Relaxed structures: amorphous Zn68In24Ge8 oxide

A learned potential made each cell by melting and quenching, and DFT then relaxed it at 0 K.

A cell of the glass, with its volume free (Ge4In10O53Zn30), relaxed in r2SCAN+rVV10:
97
Lattice="10.6935 0 0 0 10.6935 0 0 0 10.6935" pbc="T T T"
O 4.869 5.919 0.146
In 0.221 7.69 0.233
Zn 9.157 4.842 0.317
O 2.134 3.909 0.418
O 6.263 8.434 0.505
O 9.513 2.847 0.552
Zn 5.994 4.47 0.845
O 8.983 8.424 0.776
Zn 4.736 9.877 0.75
O 0.092 5.754 0.889
O 2.916 0.535 1.323
Zn 2.986 2.452 1.428
O 7.659 5.242 1.476
Zn 4.415 6.956 1.747
O 7.528 1.473 1.937
O 4.795 3.329 1.884
Zn 1.558 5.261 1.987
In 7.537 7.411 1.954
Ge 9.223 2.051 2.05
O 0.867 8.691 2.083
O 10.328 0.693 2.232
O 4.186 8.842 2.285
Zn 9.795 9.424 2.323
Zn 2.439 9.664 2.625
Zn 5.862 2.097 2.846
O 3.177 5.942 2.877
O 2.309 3.202 3.164
O 5.927 6.647 3.153
O 9.403 3.289 3.322
O 8.034 9.169 3.256
In 7.822 4.81 3.702
O 8.725 6.625 3.681
Zn 7.338 0.104 3.838
In 4.234 4.342 3.795
O 0.754 5.598 3.926
Zn 0.606 3.735 4.029
Zn 5.017 8.113 4.014
Zn 0.188 0.669 4.118
O 5.63 0.766 4.22
O 2 0.004 4.325
O 6.271 3.586 4.26
Zn 2.582 1.83 4.534
O 8.962 0.891 4.628
Zn 7.973 7.968 4.842
In 2.287 6.607 4.908
O 3.367 8.337 4.898
Zn 10.054 6.285 5.181
O 0.632 2.249 5.318
Zn 9.222 2.688 5.419
O 3.907 2.839 5.409
Zn 5.673 2.078 5.646
O 8.929 4.664 5.681
O 3.902 5.459 5.702
O 6.259 7.858 5.815
O 9.574 8.347 5.85
Zn 9.233 10.246 5.961
In 3.009 9.974 6.065
O 0.836 6.578 6.493
O 7.39 10.384 6.612
Zn 5.395 6.197 6.684
Zn 3.204 3.924 6.856
Ge 6.365 9.065 7.147
O 4.83 9.912 7.227
O 2.771 0.99 7.289
O 9.155 2.387 7.355
O 10.487 10.598 7.383
In 0.755 1.873 7.461
O 2.172 8.677 7.466
O 5.986 2.054 7.613
Zn 8.638 4.334 7.615
O 6.658 4.929 7.612
In 0.083 8.497 7.606
O 1.523 3.834 7.721
Zn 7.818 1.14 7.867
O 4.573 7.208 8.189
In 0.622 5.588 8.346
Ge 5.874 3.63 8.502
O 7.073 8.299 8.543
O 4.157 3.892 8.632
In 4.267 0.664 8.667
Ge 3.118 8.011 8.773
O 10.086 7.158 8.966
O 9.789 4.417 9.182
Zn 10.089 0.221 9.454
O 2.207 6.675 9.546
O 8.203 0.355 9.634
O 0.888 1.478 9.565
Zn 5.809 7.246 9.716
O 0.59 9.439 9.846
O 3.52 9.402 9.797
O 6.714 3.384 10.017
Zn 3.312 5.007 10.061
Zn 7.777 9.221 10.165
Zn 0.507 3.229 10.27
O 5.355 0.695 10.367
Zn 1.839 10.645 10.597
Zn 7.057 1.56 10.687

A cell of the glass, with its volume free (Ge3In12O55Zn31), relaxed in r2SCAN+rVV10:
101
Lattice="10.9044 0 0 0 10.9044 0 0 0 10.9044" pbc="T T T"
O 9.071 7.651 0.02
O 3.18 5.078 0.065
O 5.039 2.359 0.196
In 9.02 3.743 0.2
O 1.111 7.113 0.392
Zn 3.235 9.953 0.484
O 5.238 9.974 0.639
Ge 1.985 3.954 0.739
O 5.985 6.548 0.939
Zn 10.496 8.072 1.306
Zn 7.908 6.806 1.35
In 8.885 0.621 1.46
O 8.132 2.528 1.619
O 0.449 4.191 1.572
O 0.204 1.191 1.685
O 8.855 5.182 1.778
Zn 4.415 2.027 1.955
O 2.737 2.96 2.04
Zn 2.124 7.311 1.967
O 9.88 9.731 2.027
O 2.403 9.326 2.059
Zn 0.79 10.409 2.42
Zn 5.759 10.174 2.476
O 3.582 6.322 2.602
Zn 5.447 6.816 2.839
O 0.262 7.211 2.951
O 7.486 10.902 2.982
Zn 10.519 5.389 3.095
O 7.672 7.743 3.057
In 0.846 2.65 3.17
In 7.866 3.914 3.171
O 4.865 0.905 3.36
Zn 8.556 9.374 3.552
O 5.103 8.698 3.668
O 6.236 5.219 3.811
Zn 3.018 9.226 3.931
O 10.084 1.972 4.268
O 1.129 4.5 4.288
O 1.186 10.076 4.299
In 2.87 5.657 4.362
O 9.109 5.1 4.5
Zn 7.63 6.511 4.511
Zn 6.662 0.961 4.559
O 7.306 2.757 4.822
In 0.291 8.207 4.755
Zn 3.672 1.029 4.949
O 1.894 1.703 4.918
O 2.357 7.594 4.947
O 9.622 9.62 5.197
Zn 5.741 3.919 5.34
Ge 5.362 9.184 5.398
In 0.08 0.474 5.508
O 3.782 4.255 5.553
O 3.859 10.089 5.566
Zn 9.106 2.825 5.716
O 6.818 10.097 5.688
Zn 1.981 3.365 5.822
O 5.169 1.739 6.029
O 7.845 7.189 6.346
Zn 9.295 5.759 6.389
O 10.684 7.087 6.379
O 4.97 7.827 6.426
Zn 8.34 9.107 6.608
Zn 2.978 8.103 6.754
O 10.086 1.463 7.119
O 6.108 4.794 7.09
O 9.082 4.056 7.232
Zn 1.015 5.901 7.271
O 1.318 4.025 7.421
O 1.77 9.519 7.39
Zn 4.065 4.738 7.532
O 2.908 6.302 7.607
In 6.272 6.791 7.707
Ge 5.388 1.684 7.755
Zn 0.088 8.735 7.932
O 7.094 1.816 8.217
Zn 7.407 3.818 8.212
O 9.324 9.681 8.217
O 4.376 3.013 8.441
In 10.697 3.149 8.421
Zn 3.014 10.211 8.647
Zn 8.84 0.727 8.665
O 4.759 0.353 8.764
O 0.644 7.119 8.787
O 6.787 8.366 8.977
O 4.925 6.213 9.306
In 2.549 6.755 9.69
O 10.239 4.656 9.776
Zn 8.353 9.09 9.849
Zn 3.441 2.02 9.875
O 3.475 8.624 9.891
O 9.905 1.87 9.952
O 7.26 4.319 10.058
Zn 10.4 6.457 10.148
O 2.359 0.347 10.238
O 1.713 2.942 10.218
O 7.903 0.001 10.537
Zn 6.045 0.606 10.451
In 5.421 8.059 10.47
Zn 0.719 1.281 10.719
In 5.342 4.672 10.686

A cell of the glass, with its volume free (Ge4In10O54Zn31), relaxed in r2SCAN+rVV10:
99
Lattice="10.6171 0 0 0 10.6171 0 0 0 10.6171" pbc="T T T"
Zn 3.639 3.946 0.051
O 4.559 5.719 0.064
Zn 0.632 1.619 0.411
O 7.281 5.118 0.414
O 4.638 0.763 0.523
In 0.512 4.719 0.492
O 7.295 1.998 0.623
O 4.616 8.563 0.62
In 8.517 6.867 0.804
O 9.666 0.448 0.885
Zn 3.293 7.022 1.003
O 1.829 8.354 0.96
Zn 8.357 3.64 1.165
O 2.092 0.439 1.256
Zn 0.564 9.814 1.627
O 9.915 8.143 1.675
In 5.69 5.567 1.821
O 1.903 5.695 1.75
O 3.834 3.413 1.89
O 9.559 5.229 1.916
O 0.78 2.931 1.972
Zn 7.983 0.908 2.101
In 3.656 1.216 2.425
Zn 0.801 7.172 2.426
O 7.048 7.151 2.393
In 5.622 8.756 2.418
O 4.341 6.978 2.801
O 8.701 2.625 2.908
Zn 2.178 4.038 2.865
O 7.304 9.963 3.063
Zn 8.97 8.942 3.202
Zn 10.539 1.638 3.297
O 6.067 1.978 3.36
O 6.542 4.521 3.391
O 10.508 10.296 3.394
O 4.398 10.112 3.464
Zn 10.009 4.276 3.577
Zn 4.753 3.458 3.663
Zn 7.712 6.129 4.021
O 3.156 2.296 4.242
O 1.368 7.747 4.241
Ge 7.399 2.972 4.261
O 9.147 7.411 4.444
Zn 6.333 0.384 4.521
O 1.061 4.854 4.454
In 3.182 6.823 4.517
O 8.557 4.302 4.931
O 4.008 4.981 4.884
Zn 0.889 9.674 4.887
O 0.196 2.015 5.147
O 7.805 1.508 5.235
Zn 3.803 9.846 5.296
Zn 0.272 6.523 5.416
Zn 1.604 3.198 5.455
O 5.918 3.296 5.743
O 6.664 6.123 5.804
O 4.256 7.947 5.914
Ge 5.373 4.933 5.999
Zn 8.816 8.488 6.009
O 5.103 0.461 6.059
Zn 9.402 1.18 6.143
Zn 4.196 2.128 6.051
O 10.064 9.933 6.246
O 2.179 9.869 6.307
Zn 8.348 5.177 6.654
Zn 5.895 7.625 6.944
O 2.825 3.145 6.965
O 9.497 6.705 7.014
O 7.294 9.004 7.035
O 1.828 6.459 7.057
Zn 2.999 8.234 7.472
O 4.773 5.25 7.619
Zn 5.898 10.319 7.607
O 0.027 3.873 7.742
Zn 2.865 4.99 7.769
In 0.715 10.238 7.898
Zn 0.267 5.865 8.144
O 9.304 1.381 8.204
O 7.877 4.045 8.189
Zn 1.628 2.715 8.423
Zn 8.4 7.882 8.515
O 4.571 9.166 8.536
Ge 9.309 3.101 8.616
O 6.718 6.863 8.62
O 1.933 8.851 8.962
O 9.861 9.137 9.011
O 6.665 0.608 9.109
In 6.174 4.953 9.243
O 1.455 1.047 9.259
O 5.138 3.101 9.609
O 2.075 4.281 9.606
Zn 5.82 8.249 9.765
In 8.541 10.547 9.837
O 10.254 6.322 9.946
Zn 0.541 8.053 10.115
Ge 5.873 1.66 10.287
O 9.787 3.204 10.329
In 3.185 9.898 10.336
O 7.637 8.632 10.438

A cell of the glass, with its volume free (Ge3In12O55Zn31), relaxed in r2SCAN+rVV10:
101
Lattice="10.9181 0 0 0 10.9181 0 0 0 10.9181" pbc="T T T"
O 1.707 4.09 0.136
O 6.278 5.421 0.182
O 1.817 8.503 0.218
Zn 8.234 5.698 0.578
O 4.223 0.242 0.698
Zn 8.718 2.775 0.705
Zn 3.302 2.162 0.766
O 3.547 6.531 0.993
Zn 6.002 10.378 1.035
In 2.412 10.235 1.117
Zn 1.938 5.682 1.385
O 6.204 8.456 1.43
Zn 4.886 5.186 1.478
Zn 6.226 2.275 1.847
Zn 0.634 3.304 1.765
O 4.631 3.355 1.849
O 10.003 2.115 2.146
Zn 4.468 7.851 2.185
Zn 10.282 0.182 2.377
O 2.141 2.32 2.363
O 7.623 3.572 2.407
O 0.485 5.163 2.397
O 8.397 6.345 2.363
O 8.691 10.166 2.512
O 6.231 0.527 2.64
In 7.996 8.281 2.568
O 1.121 10.509 2.796
O 3.547 9.36 2.899
O 5.334 6.279 3.208
Zn 7.044 5.28 3.315
Zn 3.609 3.155 3.437
Zn 4.642 10.799 3.604
Zn 1.876 1.153 3.829
In 8.918 2.934 3.871
Zn 1.812 9.061 4.042
Zn 7.433 10.731 4.044
O 3.784 1.47 4.415
O 2.83 4.593 4.376
In 0.858 5.514 4.408
O 2.13 7.232 4.396
O 7.797 8.626 4.677
In 3.985 6.387 4.796
O 8.422 1.208 5
O 10.337 3.953 4.958
O 7.568 4.495 5.033
O 0.083 9.565 5.239
O 0.685 1.472 5.343
O 5.728 10.461 5.268
O 10.375 6.711 5.525
Zn 9.496 8.444 5.541
Zn 9.064 5.313 5.845
Zn 6.226 8.667 5.797
O 2.545 10.357 5.882
Zn 3.072 4.028 6.247
O 4.774 5.021 6.236
Ge 0.854 10.823 6.164
O 4.602 7.752 6.316
In 4.376 0.941 6.387
Zn 6.378 3.959 6.471
Ge 7.881 1.432 6.679
O 6.227 2.05 6.738
In 0.184 3.01 6.721
O 1.298 4.908 6.657
Zn 3.33 9.043 7.132
O 3.03 2.414 7.223
O 8.938 2.766 7.214
In 0.54 6.73 7.445
O 6.939 7.707 7.611
O 0.137 0.256 7.706
O 9.664 8.237 7.671
O 7.909 10.917 7.684
O 9.183 5.615 7.827
In 5.183 6.224 7.937
O 2.02 8.054 8.041
O 4.451 10.493 8.025
Zn 9.502 10.06 8.336
O 6.611 4.589 8.372
Ge 8.444 7.131 8.392
Zn 5.947 9.292 8.577
O 0.598 3.087 8.765
Zn 8.497 3.876 8.806
O 3.475 5.404 8.902
In 2.665 3.487 9.089
O 4.873 7.784 9.4
O 0.51 6.546 9.611
Zn 4.576 0.606 9.704
In 0.199 1.066 9.713
Zn 7.709 0.797 9.843
O 9.253 1.82 9.914
O 4.292 2.552 9.94
In 2.819 7.173 9.856
Zn 5.881 3.739 10.028
Zn 0.12 4.688 10.056
O 8.192 7.3 10.111
O 10.182 10.026 10.135
O 6.405 10.42 10.051
Zn 0.132 8.384 10.203
O 9.222 4.398 10.562
Zn 6.233 7.359 10.72
O 1.884 0.946 10.756
O 6.888 2.304 10.908

A cell of the glass, with its volume free (Ge4In10O53Zn30), relaxed in r2SCAN+rVV10:
97
Lattice="10.5338 0 0 0 10.5338 0 0 0 10.5338" pbc="T T T"
O 3.124 3.814 0.098
O 3.022 6.559 0.067
O 1.699 0.29 0.221
O 5.989 4.639 0.245
Zn 5.969 2.772 0.326
Ge 0.046 1.032 0.364
Zn 9.709 4.084 0.607
Zn 3.125 1.793 0.758
O 8.603 5.863 0.913
Zn 1.578 9.087 1.047
O 5.884 7.3 1.323
O 5.016 1.58 1.416
Zn 2.372 5.12 1.397
In 7.805 7.952 1.422
O 9.844 2.235 1.482
O 3.581 9.146 1.543
O 7.203 10.044 1.65
O 10.192 10.168 1.789
O 0.525 4.735 1.951
Zn 5.47 5.566 2.04
In 5.228 10.24 2.432
Zn 8.537 0.656 2.581
O 2.569 2.36 2.558
O 1.164 7.878 2.553
Zn 0.73 2.948 2.726
O 3.578 5.914 2.786
O 9.179 7.863 2.938
Zn 4.643 2.654 3.204
O 5.827 4.162 3.253
In 10.346 6.144 3.346
In 3.138 7.938 3.401
Ge 10.518 9.183 3.389
O 7.85 1.904 3.835
O 5.066 8.696 3.897
O 1.5 10.082 3.956
O 4.524 0.818 4.058
Zn 7.477 3.727 4.063
O 9.215 10.149 4.32
In 2.456 1.384 4.515
O 9.069 4.822 4.548
O 0.51 2.335 4.575
Zn 3.457 5.033 4.567
O 1.43 5.43 4.634
Zn 9.347 1.522 4.986
Zn 5.896 7.421 5.006
O 3.582 3.171 5.079
O 0.046 8.077 5.074
O 7.701 6.984 5.378
O 2.681 8.003 5.505
Zn 8.768 8.605 5.502
Zn 0.529 4.008 5.557
Zn 4.727 10.2 5.655
O 4.745 6.003 5.767
Zn 1.426 9.514 5.878
Zn 1.104 6.733 6.073
Ge 8.348 5.531 6.185
O 2.938 0.315 6.426
O 7.263 4.05 6.36
Zn 4.739 2.657 6.454
O 5.538 8.691 6.648
Zn 7.514 0.409 6.818
O 5.759 1.082 6.792
O 9.995 5.676 6.836
O 8.879 1.759 6.891
In 3.88 7.463 7.123
Zn 5.744 5.152 7.213
O 1.003 3.29 7.305
O 8.309 9.291 7.28
O 0.522 10.205 7.572
O 2.155 6.326 7.719
Zn 10.468 1.607 7.929
O 7.483 6.065 7.89
O 4.459 3.888 8.003
Zn 7.772 2.908 8.068
In 6.851 8.081 8.249
Zn 10.378 4.538 8.364
In 2.328 10.465 8.549
Zn 5.295 0.763 8.685
In 2.506 3.235 8.73
O 5.119 6.766 8.807
Zn 9.724 9.298 8.753
O 3.039 8.551 8.87
O 3.57 1.424 9.201
Ge 1.832 6.978 9.338
O 6.808 1.809 9.412
O 8.821 3.939 9.357
O 5.879 9.597 9.526
O 0.654 2.28 9.641
Zn 4.416 5.108 9.741
O 9.324 0.382 9.816
Zn 7.508 5.361 9.815
O 0.646 5.623 9.753
O 0.654 8.231 9.919
O 8.35 8.179 9.859
Zn 7.451 0.109 10.313
Zn 9.797 6.867 10.336
In 4.55 8.146 10.466

A cell of the glass, with its volume free (Ge4In10O53Zn30), relaxed in r2SCAN+rVV10:
97
Lattice="10.7324 0 0 0 10.7324 0 0 0 10.7324" pbc="T T T"
In 9.114 6.797 0.008
Zn 0.815 9.585 0.045
Zn 6.596 2.975 0.076
O 2.576 3.574 0.187
Ge 3.364 2.034 0.487
O 5.081 2.076 0.711
O 1.294 6.059 0.687
O 10.14 0.301 0.784
O 4.527 6.509 0.796
O 10.084 8.382 0.864
Zn 8.976 4.076 1.178
O 4.591 9.968 1.293
O 7.191 10.117 1.348
In 0.548 1.85 1.499
O 7.812 2.666 1.581
Zn 5.81 8.572 1.619
Zn 2.021 4.644 1.791
Zn 9.012 9.803 1.765
Zn 5.894 0.728 1.933
O 0.126 3.825 1.945
Zn 0.898 7.55 1.901
O 2.608 1.454 1.994
O 8.847 5.938 1.975
O 1.534 9.424 2.013
Zn 3.197 10.211 2.616
Zn 4.82 5.943 2.862
O 6.316 7.417 2.983
O 3.312 4.577 3.146
Zn 8.214 7.4 3.158
Zn 7.22 3.044 3.399
Zn 0.354 10.1 3.396
O 0.353 1.322 3.562
O 5.744 1.721 3.618
In 10.039 5.003 3.601
O 0.672 6.618 3.568
O 9.164 9.286 3.705
O 5.942 4.565 3.945
Zn 4.414 3.213 4.02
O 3.622 7.268 3.983
O 4.33 9.886 4.221
O 8.675 3.712 4.497
Zn 5.345 8.144 4.515
In 2.345 5.802 4.713
Ge 1.178 2.263 4.789
O 0.879 3.992 4.8
O 8.865 6.494 4.785
O 1.18 9.421 4.979
Zn 5.516 0.452 5.058
O 2.958 2.07 5.074
In 10.45 7.839 5.194
Zn 2.967 8.83 5.237
Zn 8.381 10.256 5.43
In 7.137 5.414 5.465
O 6.096 7.122 5.978
O 3.391 4.839 6.244
O 6.552 9.944 6.203
O 8.229 1.299 6.278
O 0.36 1.712 6.258
O 1.112 6.758 6.269
In 9.341 3.052 6.418
O 9.698 9.318 6.487
Zn 0.576 10.52 6.531
O 5.143 1.595 6.72
Ge 3.405 1.547 6.805
O 2.687 10.698 6.933
O 3.534 8.155 7.012
Zn 1.829 4.159 7.121
O 7.807 4.352 7.067
Zn 3.576 6.231 7.535
In 5.598 8.472 7.454
O 10.716 4.227 7.698
In 6.892 0.833 7.818
Zn 0.194 6.26 7.846
O 2.549 2.542 7.949
Zn 2.32 9.121 8.165
Zn 9.612 9.144 8.41
O 0.638 10.148 8.684
O 2.045 5.722 8.805
O 5.052 6.818 8.776
O 9.67 7.294 8.797
Zn 1.363 1.26 8.91
Zn 8.054 4.297 8.892
O 5.586 9.972 8.963
O 8.356 10.441 9.06
O 7.636 2.297 9.267
In 0.778 4.334 9.865
O 2.922 0.808 10.046
Zn 9.167 1.263 10.035
O 2.525 8.66 10.036
O 0.176 2.305 10.064
O 6.627 4.843 10.215
O 9.441 4.79 10.168
Zn 7.074 9.61 10.209
Zn 4.016 9.933 10.185
Ge 5.785 6.356 10.296
Zn 2.787 6.767 10.388
O 7.037 7.606 10.654
